Relaxed structures from a DFT study of a Si dangling bond (backed by two O and one Si) near the interface of SiO2 on Si(110)

They can include metastable forms and reference structures, such as a clean host or a free molecule. Learned potentials proposed many of the starting structures, and made any amorphous part.

A reaction's end (H6O73Si152, charge +1, net moment 1 μB), relaxed in HSE06:
231
Lattice="10.8886 0 0 0 11.5491 0 -0.1241 0.8352 31.0585" pbc="T T T"
Si 1.535 4.097 0.549
Si 1.516 0.316 0.638
Si 7.933 2.167 0.649
Si 2.875 6.05 0.69
Si 7.964 6.085 0.653
Si 1.448 7.901 0.691
Si 2.735 9.869 0.731
Si 2.917 2.202 0.788
Si 8.068 9.931 0.819
Si 6.634 0.218 0.854
Si 6.679 4.137 0.868
Si 6.692 8.036 0.875
Si 9.512 2.202 2.448
Si 0.035 4.117 2.442
Si 0.018 0.299 2.505
Si 9.526 6.04 2.458
Si -0.002 7.959 2.56
Si 9.549 9.909 2.625
Si 4.078 6.041 2.708
Si 4.002 9.885 2.714
Si 5.351 0.251 2.781
Si 4.063 2.209 2.805
Si 5.407 4.122 2.798
Si 5.386 7.994 2.789
Si 1.299 0.281 4.512
Si 8.19 2.195 4.456
Si 1.292 4.127 4.478
Si 8.194 6.041 4.458
Si 1.303 7.963 4.534
Si 6.827 0.27 4.584
Si 2.638 2.206 4.623
Si 6.845 4.121 4.606
Si 2.656 6.043 4.56
Si 6.837 7.969 4.604
Si 2.638 9.897 4.59
Si 8.186 9.899 4.557
Si 9.504 2.194 6.419
Si 10.851 4.124 6.424
Si 9.501 6.048 6.423
Si 5.427 0.275 6.478
Si 10.856 0.273 6.453
Si 4.062 2.201 6.49
Si 5.434 4.121 6.487
Si 4.063 6.04 6.456
Si 5.427 7.967 6.489
Si 10.856 7.966 6.466
Si 4.062 9.896 6.47
Si 9.511 9.895 6.488
Si 8.136 2.196 8.346
Si 1.341 4.121 8.348
Si 8.13 6.048 8.345
Si 1.348 0.269 8.368
Si 6.776 0.271 8.398
Si 2.701 2.197 8.397
Si 6.779 4.12 8.403
Si 2.706 6.042 8.377
Si 1.351 7.967 8.374
Si 6.772 7.969 8.415
Si 2.708 9.894 8.397
Si 8.13 9.893 8.392
Si 4.054 2.194 10.315
Si 9.507 2.192 10.262
Si -0.028 4.122 10.268
Si 5.414 4.118 10.316
Si 4.06 6.044 10.303
Si 9.505 6.049 10.255
Si -0.018 7.969 10.292
Si 5.417 7.97 10.341
Si 4.058 9.892 10.33
Si 9.51 9.89 10.296
Si -0.024 11.815 10.286
Si 5.413 11.818 10.314
Si 2.673 2.188 12.214
Si 8.141 2.188 12.18
Si 1.331 4.126 12.197
Si 6.787 4.117 12.219
Si 2.697 6.047 12.216
Si 8.139 6.047 12.17
Si 1.336 7.97 12.225
Si 8.154 9.892 12.217
Si 1.326 11.807 12.218
Si 6.788 11.806 12.218
Si 6.787 7.979 12.261
Si 2.695 9.894 12.256
Si 4.065 2.17 14.098
Si 9.514 2.183 14.084
Si -0.032 4.112 14.117
Si 5.399 4.098 14.121
Si 9.495 6.045 14.08
Si 4.09 6.064 14.114
Si -0.044 7.972 14.139
Si -0.025 11.811 14.146
Si 5.423 11.815 14.133
Si 5.422 7.993 14.197
Si 4.04 9.898 14.202
Si 9.492 9.893 14.152
Si 1.471 4.099 15.938
Si 7.998 6.033 15.889
Si 2.779 2.153 16.041
Si 8.201 2.19 16.012
Si 6.746 4.058 16.038
Si 2.739 6.049 16.019
Si 8.086 9.9 16.044
Si 1.324 7.95 16.058
Si 1.334 11.845 16.074
Si 6.77 11.84 16.058
Si 6.689 7.996 16.199
Si 2.678 9.896 16.158
Si 9.379 5.723 17.703
H 9.505 7.356 17.815
Si 9.624 2.353 17.911
Si 0.228 4.188 17.867
Si 9.422 10.089 17.946
Si 4.101 2.157 17.995
Si 5.436 4.076 18.01
Si 4.035 5.969 17.972
Si -0.048 8.185 17.994
Si 5.442 11.777 18.004
Si -0.003 11.894 18.021
Si 5.275 7.929 18.174
Si 3.967 9.956 18.166
O 8.524 5.425 19.048
O 8.591 2.713 19.141
H 3.185 2.175 19.173
O 0.972 4.372 19.322
O 3.086 5.928 19.311
O 8.562 10.141 19.344
O 6.419 11.693 19.321
O 6.341 4.049 19.397
O 0.865 11.645 19.393
O 3.074 10.247 19.534
O 6.079 7.663 19.598
Si 7.918 4.066 19.722
Si 1.914 5.339 20.235
Si 0.259 7.923 20.318
Si 7.434 10.861 20.258
Si 1.741 10.683 20.363
O 1.064 6.602 20.793
O 0.984 9.299 20.752
Si 6.114 8.183 21.129
O 6.685 9.693 21.078
O 8.307 4.133 21.25
O 8.075 11.91 21.297
O 2.494 4.522 21.474
O 1.936 11.47 21.737
O 4.636 8.233 21.794
O 6.99 7.205 22.088
O 3.069 2.105 22.353
O 4.942 3.967 22.356
Si 3.351 3.683 22.536
Si 8.729 4.609 22.72
Si 7.699 0.837 22.8
O 6.615 2.023 22.798
O 9.192 6.171 22.764
Si 2.068 0.987 22.95
O 9.954 3.719 23.241
Si 8.11 7.273 23.28
O 0.696 1.696 23.424
Si 6.08 3.422 23.387
Si 4.455 8.347 23.405
O 8.426 8.865 23.433
O 9.032 1.273 23.566
O 7.356 4.402 23.567
O 7.016 11.156 23.553
O 3.233 9.312 23.767
Si 10.202 2.294 23.977
O 4.105 6.879 24.003
O 5.845 8.908 24.029
O 2.938 4.042 24.063
Si 7.243 9.711 24.194
O 2.683 11.788 24.244
O 0.806 10.077 24.606
O 5.348 3.284 24.829
O 7.863 6.843 24.836
H 0.368 9.244 24.781
Si 2.4 10.278 24.766
Si 3.901 3.801 25.356
Si 3.61 6.706 25.542
O 10.117 2.542 25.578
O 2.009 6.96 25.652
O 7.619 9.934 25.743
O 10.302 7.159 25.943
O 9.08 4.885 26.136
O 4.01 5.24 26.091
Si 8.824 6.479 26.094
H 6.71 0.716 26.277
O 3.27 2.686 26.316
O 2.883 10.031 26.293
O 4.376 7.852 26.366
Si 0.82 7.033 26.743
Si 9.472 3.445 26.759
Si 6.797 10.894 26.778
O 5.332 10.279 26.948
Si 4.094 9.283 27.067
O 8.142 2.808 27.435
O 8.132 7.036 27.437
O 1.392 1.299 27.604
Si 2.664 2.277 27.745
O 0.9 5.759 27.698
O 1.027 8.306 27.699
O 10.497 3.591 28.002
O 7.507 10.866 28.224
O 9.887 12.019 28.378
O 2.192 3.625 28.509
O 9.707 9.422 28.525
O 3.763 1.49 28.634
Si 0.813 4.458 28.624
O 3.885 8.906 28.627
O 7.381 4.957 28.728
Si 7.462 3.362 28.799
Si 7.417 6.552 28.797
Si 0.562 12.114 28.776
O 5.943 2.843 28.884
O 5.91 7.139 28.876
Si 0.379 9.178 28.876
O 1.134 10.608 28.945
Si 8.948 10.801 28.9
Si 4.766 7.996 29.641
Si 4.815 2.06 29.716
O 8.31 2.928 30.12
O 8.29 6.984 30.104
O 0.693 1.319 30.203
O 0.577 4.855 30.171
O 0.499 8.504 30.335
O 3.758 7.008 30.437
O 8.836 10.879 30.503
O 5.532 0.896 30.575
O 4.009 3.031 30.725
O 5.52 8.987 30.665
H 3.556 10.703 30.653
H 5.591 5.029 30.8
